Relaxed structures: amorphous Zr73B19Co8

A learned potential made each cell by melting and quenching, and DFT then relaxed it at 0 K.

A cell of the glass, with its volume free (B18Co8Zr71), relaxed in r2SCAN:
97
Lattice="12.2369 0 0 0 12.2369 0 0 0 12.2369" pbc="T T T"
Zr 9.064 6.154 0.193
Zr 4.31 3.812 0.275
B 11.452 5.304 0.3
Zr 7.589 3.382 0.892
Zr 1.881 10.247 0.878
Zr 6.362 6.19 1.011
Zr 4.13 8.247 1.044
Co 7.986 10.293 0.958
Zr 8.213 0.478 1.063
B 4.088 1.471 1.232
Zr 10.72 10.522 1.43
Zr 0.336 0.574 1.502
B 0.441 4.975 1.476
Zr 5.28 11.513 1.472
B 5.687 1.943 1.629
Zr 10.696 3.43 1.672
B 2.889 0.355 1.785
B 6.376 9.148 1.938
Zr 2.011 2.877 2.133
Zr 11.518 7.073 2.092
Zr 2.761 5.778 2.309
Zr 8.725 8.155 2.408
Zr 5.414 4.175 3.236
Zr 1.932 8.392 3.372
Zr 8.598 5.242 3.482
Zr 7.211 1.569 3.569
Zr 5.932 7.387 3.618
Zr 7.731 10.597 3.562
Zr 4.193 1.346 3.731
Zr 10.222 0.4 3.751
Zr 4.452 9.95 3.793
Zr 1.845 11.525 3.835
Zr 11.968 4.461 3.966
Co 9.54 2.882 4.067
B 10.521 6.661 4.201
Zr 11.41 9.541 4.313
B 5.934 11.822 4.627
Zr 0.837 1.769 4.78
Zr 2.858 4.563 4.983
Zr 0.449 6.861 5.428
Zr 8.994 7.908 5.633
Co 9.457 10.374 5.621
Co 5.246 3.758 5.696
Co 5.72 1.327 5.839
Zr 4.024 7.473 5.752
Zr 7.815 3.219 6.026
Zr 7.899 0.025 6.222
Zr 6.338 9.429 6.234
Zr 6.875 5.892 6.302
Zr 1.75 9.607 6.291
B 1.701 12.214 6.311
Zr 10.66 2.204 6.376
Zr 10.214 5.28 6.386
Zr 4.179 11.541 6.378
Zr 3.262 2.063 6.813
B 0.85 1.257 7.108
Zr 0.958 3.926 7.069
Zr 11.491 11.6 7.056
Zr 11.255 8.545 7.596
Zr 2.127 6.737 7.835
Zr 4.547 5.015 7.855
Zr 5.946 2.207 8.208
Co 8.757 4.313 8.205
Zr 8.683 9.81 8.17
B 10.644 3.578 8.386
Zr 3.818 9.043 8.556
Zr 2.177 11.869 8.675
Zr 8.938 1.751 8.822
Zr 6.12 11.328 8.782
Zr 6.299 7.572 8.885
Zr 11.93 5.597 9.05
Zr 9.106 6.709 9.075
Zr 0.003 1.968 9.222
B 10.658 0.01 9.301
B 10.742 10.467 9.271
B 4.277 0.724 9.418
Zr 3.309 3.05 9.674
Zr 0.897 8.703 9.731
Co 2.049 5.239 10.011
Zr 6.895 4.505 10.232
Zr 4.013 6.66 10.641
Zr 8.675 11.539 10.575
B 2.167 10.441 10.701
Zr 10.006 3.95 10.818
Zr 12.212 11.4 10.931
Co 11.133 6.669 11.016
Zr 4.463 10.549 10.952
B 8.125 2.188 11.069
Zr 10.256 8.913 11.196
Zr 5.844 1.326 11.308
B 2.725 8.837 11.253
Zr 2.629 0.796 11.599
Zr 10.476 1.33 11.631
Zr 6.958 8.89 11.64
Zr 0.93 3.647 11.709
B 6.628 11.34 11.788
Zr 1.295 6.773 12.058

A cell of the glass, with its volume free (B20Co8Zr75), relaxed in r2SCAN:
103
Lattice="12.4569 0 0 0 12.4569 0 0 0 12.4569" pbc="T T T"
Zr 12.019 3.923 0.041
Zr 11.617 10.686 0.009
Zr 6.437 7.322 0.179
Zr 9.052 5.826 0.276
Zr 9.076 9.149 0.351
B 4.667 5.393 0.647
B 9.59 11.769 0.648
Zr 3.452 8.089 0.675
Zr 1.688 11.397 1.179
B 8.966 0.774 1.315
Zr 1.945 5.638 1.394
Zr 0.782 8.444 1.537
Zr 6.848 4.496 1.778
Zr 6.051 9.855 1.8
Zr 3.997 0.331 1.885
Zr 1.374 2.411 1.872
Zr 9.812 3.101 1.92
Zr 6.708 1.499 2.144
Co 10.743 8.301 2.099
Zr 11.268 0.553 2.207
Zr 4.065 3.387 2.397
Zr 11.291 5.968 2.53
Zr 8.724 11.021 2.771
Zr 4.974 6.618 2.867
Zr 8.342 7.284 2.985
B 2.687 7.41 3.102
Zr 3.206 9.808 3.241
Zr 0.077 10.712 3.398
Co 4.317 1.31 4.201
Zr 12.233 3.629 4.23
B 10.445 11.704 4.232
Zr 5.95 11.848 4.21
Zr 1.867 0.807 4.413
Zr 8.807 1.382 4.397
Zr 2.743 5.195 4.388
Zr 8.965 4.288 4.49
Zr 0.722 7.71 4.539
Zr 6.589 8.919 4.622
Zr 10.332 9.168 4.607
Zr 6.015 3.187 4.671
Zr 11.6 0.867 5.557
Zr 6.358 6.026 5.633
Zr 3.784 7.981 5.559
Zr 10.519 6.139 5.651
Zr 3.436 11.191 6.083
Zr 8.9 11.477 6.091
B 0.901 2.662 6.223
Zr 3.389 2.735 6.318
B 7.773 2.766 6.26
Zr 0.198 10.621 6.428
Zr 0.995 5.243 6.599
Zr 6.205 0.865 6.705
Co 11.547 8.147 6.69
B 5.876 7.866 7.085
Zr 8.533 7.961 7.063
Zr 6.079 10.317 7.119
Co 9.073 1.652 7.231
B 10.36 9.808 7.206
Zr 11.153 3.303 7.302
Zr 3.834 5.775 7.632
Zr 8.443 4.751 7.748
Zr 1.5 0.609 7.8
B 1.305 3.127 7.847
Zr 1.378 8.204 7.838
Zr 5.957 3.428 7.976
B 2.354 10.633 8.219
Co 6.285 6.323 8.449
Zr 11.056 6.346 8.627
B 6.647 8.351 8.634
Zr 10.986 12.241 8.566
Zr 4.192 8.781 8.799
Zr 8.516 10.474 8.771
B 0.728 10.79 8.867
B 10.104 1.995 9.129
Zr 4.418 12.198 9.123
Zr 3.326 2.908 9.326
Zr 7.756 1.11 9.474
Zr 11.285 9.286 9.46
Zr 1.083 5.067 9.693
B 2.132 11.569 9.652
B 2.257 7.229 9.77
Zr 0.108 2.247 9.905
B 0.575 7.434 10.033
Zr 8.497 7.391 10.146
B 5.985 7.557 10.138
Zr 9.987 4.123 10.349
Zr 6.601 9.902 10.509
Co 0.274 11.917 10.502
Zr 6.639 4.893 10.709
Zr 4.018 6.165 10.806
Zr 1.758 9.423 10.788
Co 9.535 10.983 10.958
B 4.85 8.44 11.157
Zr 2.435 0.704 11.371
B 1.663 6.938 11.44
Zr 10.32 0.994 11.518
Zr 5.257 2.106 11.82
Zr 11.596 7.063 11.86
Zr 4.321 10.767 11.942
Zr 2.735 3.686 12.007
Zr 8.019 2.645 12.108
Zr 7.337 12.087 12.349
Co 0.217 1.239 12.437

A cell of the glass, with its volume free (B18Co8Zr71), relaxed in r2SCAN:
97
Lattice="12.2262 0 0 0 12.2262 0 0 0 12.2262" pbc="T T T"
Zr 10.445 8.993 0.102
Zr 5.775 7.968 0.232
Zr 2.295 11.175 0.16
Co 3.997 1.422 0.342
Zr 6.927 1.658 0.283
Zr 9.224 4.324 0.274
Zr 1.736 5.193 0.288
Zr 11.368 12.073 0.438
Zr 5.052 4.256 0.539
Co 7.943 8.75 0.979
Co 0.626 9.366 1.063
Zr 11.317 6.332 1.311
Zr 5.533 11.282 1.318
Co 9.18 1.483 1.382
Zr 1.655 1.764 1.357
B 1.475 7.443 1.387
Co 3.138 3.593 1.837
Zr 11.374 3.183 2.025
Zr 8.693 11.103 2.004
Zr 4.016 6.694 2.097
Zr 3.171 9.363 2.121
B 3.357 0.045 2.202
B 11.17 10.176 2.253
Zr 7.2 6.093 2.373
B 7.44 0.897 2.633
Zr 5.142 1.76 2.824
Zr 8.033 3.234 2.926
Zr 9.347 8.336 3.014
Zr 1.019 11.444 3.039
Zr 1.376 5.38 3.25
Zr 6.13 8.879 3.18
B 6.624 11.775 3.428
Zr 0.222 8.368 3.48
B 0.248 1.42 3.56
Zr 10.111 1.067 3.751
Zr 4.384 4.59 3.841
Zr 10.367 5.656 4.022
Zr 2.527 1.861 4.318
B 5.715 6.726 4.45
Zr 4.429 11.45 4.41
Zr 10.576 10.586 4.713
Zr 3.35 7.641 4.821
Zr 12.148 3.297 5.04
Zr 7.265 1.054 5.243
B 10.627 8.052 5.336
Zr 7.525 10.269 5.342
Zr 8.037 7.042 5.353
Zr 6.678 4.318 5.499
B 5.91 8.146 5.499
Zr 2.009 10.079 5.741
Zr 0.384 0.375 6.011
Zr 9.287 3.697 5.971
Zr 0.372 6.622 5.99
B 9.436 8.968 6.193
Zr 2.394 4.815 6.34
Zr 4.69 2.611 6.418
Zr 5.018 6.345 6.922
Zr 9.975 1.27 7.032
Zr 4.523 9.523 6.975
Zr 11.996 9.478 7.15
Zr 3.645 0.056 7.722
Zr 1.997 2.403 7.749
Zr 10.221 7.168 7.722
Zr 11.789 4.079 7.841
Zr 7.472 8.523 7.86
Zr 7.733 5.512 8.085
Zr 7.29 2.248 8.17
B 5.682 4.198 8.166
B 3.966 4.266 8.156
B 2.082 10.003 8.242
Zr 9.528 10.741 8.198
Zr 6.577 11.439 8.164
Zr 2.257 7.657 8.292
Co 1.318 11.778 8.332
Zr 11.636 0.55 9.439
Zr 9.666 3.691 9.615
Zr 2.109 4.697 9.63
Co 10.135 8.806 9.794
Zr 5.19 8.939 9.759
Zr 4.569 2.675 9.881
Co 3.094 10.314 9.942
Zr 4.862 5.893 9.979
Zr 0.353 9.744 10.243
Zr 11.658 6.419 10.41
Zr 8.982 0.79 10.531
Zr 2.16 1.023 10.451
Zr 7.046 4.119 10.553
B 10.292 10.896 10.626
Zr 8.424 7.12 10.727
Zr 5.014 12.006 10.73
Zr 7.848 10.224 11.018
Zr 12.147 3.214 11.14
Zr 2.777 7.956 11.453
B 2.915 3.075 11.843
B 4.261 9.889 11.826
B 0.49 7.734 12.136
B 10.362 2.099 12.169

A cell of the glass, with its volume free (B20Co8Zr75), relaxed in r2SCAN:
103
Lattice="12.4726 0 0 0 12.4726 0 0 0 12.4726" pbc="T T T"
Zr 1.545 9.389 0.021
Zr 10.248 9.932 0.041
B 2.286 11.694 0.288
Zr 4.389 2.544 0.447
Co 3.77 8.33 0.388
Zr 1.747 4.46 0.482
B 8.24 4.972 0.489
Zr 11.661 6.773 0.635
Zr 6.149 8.397 0.674
Zr 7.405 11.025 0.797
Zr 9.308 0.719 0.936
Zr 4.637 5.768 0.882
B 5.951 0.574 1.033
B 9.442 6.056 1.147
Zr 0.065 11.615 1.137
Zr 6.787 3.104 1.562
Zr 9.874 3.68 1.807
B 1.986 2.719 2.115
Zr 12.114 1.708 2.2
Zr 2.125 7.104 2.223
B 5.358 11.883 2.25
Zr 2.921 0.484 2.303
Zr 9.222 8.451 2.27
Zr 3.717 9.99 2.447
B 5.236 1.187 2.468
Zr 7.47 6.112 2.508
Zr 3.439 4.444 3.14
Zr 0.419 4.536 3.067
Zr 12.275 9.054 3.061
Zr 10.049 11.368 3.223
Zr 7.396 0.555 3.271
B 5.853 4.642 3.338
B 9.815 1.442 3.405
Zr 10.435 6.204 3.638
Zr 6.735 10.038 3.628
Zr 4.923 7.411 3.704
Co 0.456 6.88 4.122
Zr 8.042 3.516 4.264
Co 11.61 0.535 4.458
Zr 5.139 2.565 4.471
Zr 1.254 11.641 4.561
Zr 1.781 2.232 4.677
Co 10.306 8.523 4.843
Zr 4.726 12.068 4.764
Zr 11.023 3.095 4.933
Zr 2.364 8.804 4.99
B 4.696 9.62 4.995
B 12.053 5.324 5.306
Co 8.637 10.546 5.3
Zr 7.987 7.784 5.433
B 6.898 1.277 5.506
B 7.082 12.04 5.479
Zr 5.875 5.406 5.654
Zr 2.321 5.6 5.69
Zr 9.314 0.654 5.773
Zr 11.225 10.489 5.91
B 3.892 10.282 6.408
Zr 12.177 7.479 6.543
Zr 9.73 5.472 6.551
Zr 12.413 1.105 6.771
Zr 6.589 10.144 6.862
Zr 4.467 7.964 6.996
Zr 7.327 3.18 7.065
Zr 3.558 2.92 7.252
Zr 2.848 12.455 7.304
Zr 0.101 4.324 7.464
Zr 6.041 0.612 7.723
Zr 1.725 9.762 7.725
Zr 9.579 8.883 8.215
Zr 10.221 2.57 8.449
Zr 5.037 5.229 8.381
B 2.238 4.38 8.509
Zr 2.03 6.763 8.575
Zr 7.106 7.448 8.552
Zr 11.687 11.47 8.612
Zr 8.854 12.286 8.783
Zr 4.525 10.534 9.026
B 7.806 2.105 9.148
Zr 8.574 4.861 9.211
Zr 1.169 2.191 9.34
Co 6.014 2.88 9.569
B 1.1 4.81 9.747
Zr 11.365 6.28 9.657
Zr 3.972 1.144 9.888
Zr 12.2 8.84 9.975
Co 2.622 9.032 10.135
B 10.131 10.877 10.325
Zr 4.674 7.594 10.446
Zr 7.483 10.056 10.361
Zr 1.629 11.566 10.37
Zr 3.468 4.155 10.514
Zr 11.111 0.673 11.126
Zr 6.775 0.758 11.116
B 11.832 10.905 11.052
Zr 8.733 2.926 11.339
Zr 11.748 3.806 11.339
Zr 6.453 4.891 11.278
B 8.911 11.76 11.307
Zr 1.74 6.663 11.389
Zr 8.666 7.347 11.573
Co 9.821 5.232 11.697
Zr 4.491 11.22 12.226
Zr 1.653 1.527 12.263

A cell of the glass, with its volume free (B18Co8Zr71), relaxed in r2SCAN:
97
Lattice="12.257 0 0 0 12.257 0 0 0 12.257" pbc="T T T"
B 8.59 2.226 0.066
Co 2.909 8.276 0.237
Zr 5.52 8.383 0.32
Zr 6.448 3.313 0.36
Zr 8.509 9.76 0.617
B 5.711 5.972 0.949
Zr 3.816 1.098 0.967
Zr 11.249 2.387 1.311
Zr 1.96 10.738 1.292
Zr 1.713 6.421 1.376
Zr 8.177 6.526 1.406
B 4.174 6.709 1.515
Zr 11.117 11.435 1.501
Co 8.773 3.756 1.642
Zr 11.039 5.676 1.583
B 1.6 2.123 1.679
Zr 3.995 4.228 1.769
B 4.311 11.055 1.776
Zr 8.695 1.098 2.155
Co 0.868 8.525 2.355
Zr 10.56 8.516 2.423
Co 1.12 0.453 2.63
Zr 6.423 10.725 2.695
Zr 3.457 8.821 2.854
B 8.117 8.772 2.996
Zr 5.716 1.557 3.119
Zr 5.993 7.367 3.084
Zr 0.766 3.976 3.175
Zr 6.929 4.419 3.236
Zr 2.842 2.351 3.928
Zr 10.097 4.028 3.947
Zr 3.1 5.971 4.114
Zr 3.429 11.685 4.092
B 4.645 4.061 4.249
Zr 0.603 10.081 4.25
Zr 11.743 0.986 4.296
Zr 12.187 6.609 4.311
Zr 9.265 10.551 4.32
B 7.281 9.164 4.449
Zr 8.684 7.022 4.669
Zr 8.762 1.348 5.036
B 2.876 9.594 5.162
Zr 5.181 8.697 5.602
B 4.069 1.21 5.721
Zr 6.026 2.786 5.726
Zr 5.721 5.776 5.83
Zr 6.224 11.724 5.784
B 10.516 5.666 6.041
B 3.942 10.528 6.155
Zr 12.222 3.811 6.328
Zr 10.829 8.149 6.507
Zr 3.305 4.056 6.561
B 8.599 11.79 6.631
Zr 1.664 1.233 6.731
B 3.738 12.072 6.735
Zr 8.786 3.98 6.822
Co 0.386 6.248 6.847
Zr 2.514 7.609 6.754
Zr 11.031 11.129 6.783
Zr 7.988 9.395 7.014
Co 7.614 1.427 7.211
Zr 1.795 10.447 7.211
Zr 10.24 1.329 7.837
Zr 7.954 6.627 7.926
Zr 4.95 1.426 8.048
Zr 5.913 4.329 8.443
Zr 4.883 10.513 8.381
Co 2.464 2.812 8.547
Zr 10.746 5.634 8.61
Zr 5.035 7.158 8.605
B 9.632 8.244 8.691
Zr 7.599 11.843 8.924
Zr 1.889 5.516 9.003
B 9.83 3.356 9.146
B 8.53 4.527 9.179
Zr 0 8.211 9.152
Zr 0.118 2.821 9.545
Zr 2.794 0.377 9.606
Zr 0.28 11.312 9.7
Zr 7.616 2.382 9.87
Zr 9.945 10.29 9.947
Zr 2.781 8.933 9.987
Zr 7.235 8.959 10.017
Co 5.381 0.829 10.584
Zr 4.127 3.027 10.606
Zr 7.003 5.854 10.878
Zr 10.142 0.928 11.053
B 1.684 7.19 11.144
Zr 9.707 7.489 11.111
Zr 12.103 5.801 11.184
Zr 9.614 4.192 11.439
Zr 3.892 6.001 11.383
Zr 4.597 10.96 11.537
Zr 0.933 0.706 11.998
Zr 0.109 8.881 12.032
Zr 7.195 0.151 12.13
Zr 1.566 3.683 12.135

A cell of the glass, with its volume free (B20Co8Zr75), relaxed in r2SCAN:
103
Lattice="12.4647 0 0 0 12.4647 0 0 0 12.4647" pbc="T T T"
Zr 3.932 5.181 0.138
Zr 0.073 10.281 0.208
Zr 2.273 7.864 0.316
Zr 1.046 3.396 0.519
Zr 10.097 12.153 0.885
B 7.672 8.038 1.034
Zr 6.856 3.857 1.084
Zr 9.412 6.173 1.166
Zr 4.065 2.374 1.432
Zr 10.092 2.859 1.581
Zr 10.045 9.238 1.678
Zr 7.075 10.585 1.706
Zr 2.356 12.391 1.724
Zr 12.379 6.672 1.776
Zr 3.949 10.131 1.814
Co 7.065 6.064 2.128
Zr 5.257 7.599 2.36
Zr 0.031 1.349 2.811
Zr 2.324 5.037 2.791
Co 2.617 7.586 2.869
B 10.309 0.549 3.047
Zr 1.035 9.319 2.99
B 11.2 11.438 3.001
Zr 7.338 1.589 3.055
Zr 5.276 4.082 3.505
Co 10.758 7.185 3.483
Zr 8.085 8.161 3.544
Zr 11.896 4.321 3.633
Zr 8.725 4.723 3.7
B 5.813 9.709 3.654
Zr 4.849 12.222 3.819
Zr 8.787 11.427 3.977
Zr 2.741 2.168 4.323
B 11.113 12.354 4.504
Zr 1.295 11.817 4.618
Zr 11.015 9.597 4.659
Zr 9.762 2.042 4.815
B 5.864 8.391 4.813
B 7.272 3.278 5.003
Zr 3.974 6.483 5.024
Zr 0.717 6.913 4.956
Zr 3.578 9.403 4.953
Zr 6.823 6.043 5.35
Zr 10.109 6.504 5.815
Zr 6.486 10.633 5.844
Zr 7.019 1.141 6.197
Zr 2.066 4.457 6.225
Zr 0.037 1.425 6.266
Zr 5.172 3.617 6.521
Zr 8.631 8.825 6.545
Zr 11.437 4.046 6.596
Zr 0.737 9.817 6.674
Zr 3.738 11.793 6.752
Zr 10.17 11.91 6.857
Zr 8.382 3.93 7.094
B 10.147 1.985 7.228
B 4.423 5.83 7.321
Zr 5.669 8.081 7.325
B 7.884 6.614 7.428
Zr 2.544 7.432 7.516
Zr 2.885 1.956 7.632
Co 2.691 9.928 8.234
B 6.587 2.881 8.428
B 11.048 1.198 8.5
Zr 10.85 8.652 8.465
Zr 0.142 5.969 8.598
Zr 7.734 10.389 8.663
Zr 0.96 12.115 8.72
Co 10.595 3.309 8.843
B 7.777 7.726 8.755
B 4.918 3.007 8.857
Zr 6.352 5.436 8.869
Zr 9.629 5.988 8.97
Zr 5.697 0.692 9.065
Zr 8.613 1.48 9.115
Zr 3.184 4.683 9.218
Zr 4.908 10.257 9.284
Zr 0.578 2.771 9.372
Co 3.387 12.293 9.452
B 6.456 8.12 9.78
Zr 0.994 8.938 9.883
Zr 10.713 11.469 9.987
Zr 4.109 7.465 10.193
B 11.393 4.502 10.305
Co 1.808 6.481 10.501
Zr 3.284 1.945 10.76
B 0.563 4.846 10.844
B 11.142 9.282 10.86
Zr 5.856 3.256 10.965
Zr 8.939 4.106 11.075
Zr 8.74 8.51 11.084
Zr 10.842 1.869 11.196
Zr 7.924 11.434 11.218
Zr 11.53 6.943 11.311
Zr 2.847 10.681 11.423
Zr 0.823 0.575 11.798
Zr 6.765 6.342 11.819
B 10.241 10.243 11.924
Zr 5.72 9.175 11.996
Zr 7.957 1.465 12.23
B 1.098 5.74 12.229
Zr 5.127 12.388 12.308
Co 11.439 4.575 12.364
